Relaxed structures: AgInAt4

Biaxial strain was applied to AgInAt4 in the (001) plane. Positive strain is tensile. The atoms and the rest of the lattice relaxed, so that the only stress is the imposed one.

AgInAt4 (I-4), relaxed in PBEsol:
{"group": "I-4", "cell": {"a": 6.443, "c": 12.263}, "sites": [["Ag", "2a", 0, 0, 0], ["At", "8g", 0.2224, 0.2358, 0.3808], ["In", "2d", 0, 0.5, 0.75]]}

AgInAt4 (I-4), -1.6% biaxial strain in the (001) plane, relaxed in r2SCAN:
{"group": "I-4", "cell": {"a": 6.567, "c": 12.674}, "sites": [["Ag", "2a", 0, 0, 0], ["At", "8g", 0.2311, 0.2355, 0.3775], ["In", "2d", 0, 0.5, 0.75]]}

AgInAt4 (I-4), -1.6% biaxial strain in the (001) plane, relaxed in PBEsol:
{"group": "I-4", "cell": {"a": 6.339, "c": 12.477}, "sites": [["Ag", "2a", 0, 0, 0], ["At", "8g", 0.2184, 0.2379, 0.3796], ["In", "2d", 0, 0.5, 0.75]]}

AgInAt4 (I-4), -0.8% biaxial strain in the (001) plane, relaxed in r2SCAN:
{"group": "I-4", "cell": {"a": 6.62, "c": 12.561}, "sites": [["Ag", "2a", 0, 0, 0], ["At", "8g", 0.233, 0.2347, 0.378], ["In", "2d", 0, 0.5, 0.75]]}

AgInAt4 (I-4), -0.8% biaxial strain in the (001) plane, relaxed in PBEsol:
{"group": "I-4", "cell": {"a": 6.391, "c": 12.376}, "sites": [["Ag", "2a", 0, 0, 0], ["At", "8g", 0.2207, 0.2369, 0.3804], ["In", "2d", 0, 0.5, 0.75]]}

AgInAt4 (I-4), +0.8% biaxial strain in the (001) plane, relaxed in r2SCAN:
{"group": "I-4", "cell": {"a": 6.727, "c": 12.336}, "sites": [["Ag", "2a", 0, 0, 0], ["At", "8g", 0.2332, 0.7631, 0.6211], ["In", "2d", 0, 0.5, 0.75]]}

AgInAt4 (I-4), +0.8% biaxial strain in the (001) plane, relaxed in PBEsol:
{"group": "I-4", "cell": {"a": 6.494, "c": 12.167}, "sites": [["Ag", "2a", 0, 0, 0], ["At", "8g", 0.2244, 0.2348, 0.3812], ["In", "2d", 0, 0.5, 0.75]]}

AgInAt4 (I-4), +1.6% biaxial strain in the (001) plane, relaxed in r2SCAN:
{"group": "I-4", "cell": {"a": 6.78, "c": 12.223}, "sites": [["Ag", "2a", 0, 0, 0], ["At", "8g", 0.2326, 0.7612, 0.6207], ["In", "2d", 0, 0.5, 0.75]]}

AgInAt4 (I-4), +1.6% biaxial strain in the (001) plane, relaxed in PBEsol:
{"group": "I-4", "cell": {"a": 6.546, "c": 12.058}, "sites": [["Ag", "2a", 0, 0, 0], ["At", "8g", 0.2266, 0.234, 0.3819], ["In", "2d", 0, 0.5, 0.75]]}

AgInAt4 (I-4), +1.6% biaxial strain in the (001) plane, other dimensions held, relaxed in r2SCAN:
{"group": "I-4", "cell": {"a": 6.78, "c": 12.447}, "sites": [["Ag", "2a", 0, 0, 0], ["At", "8g", 0.2327, 0.7584, 0.621], ["In", "2d", 0, 0.5, 0.75]]}

AgInAt4 (I-4), +1.6% biaxial strain in the (001) plane, other dimensions held, relaxed in PBEsol:
{"group": "I-4", "cell": {"a": 6.546, "c": 12.26}, "sites": [["Ag", "2a", 0, 0, 0], ["At", "8g", 0.2292, 0.2336, 0.3818], ["In", "2d", 0, 0.5, 0.75]]}
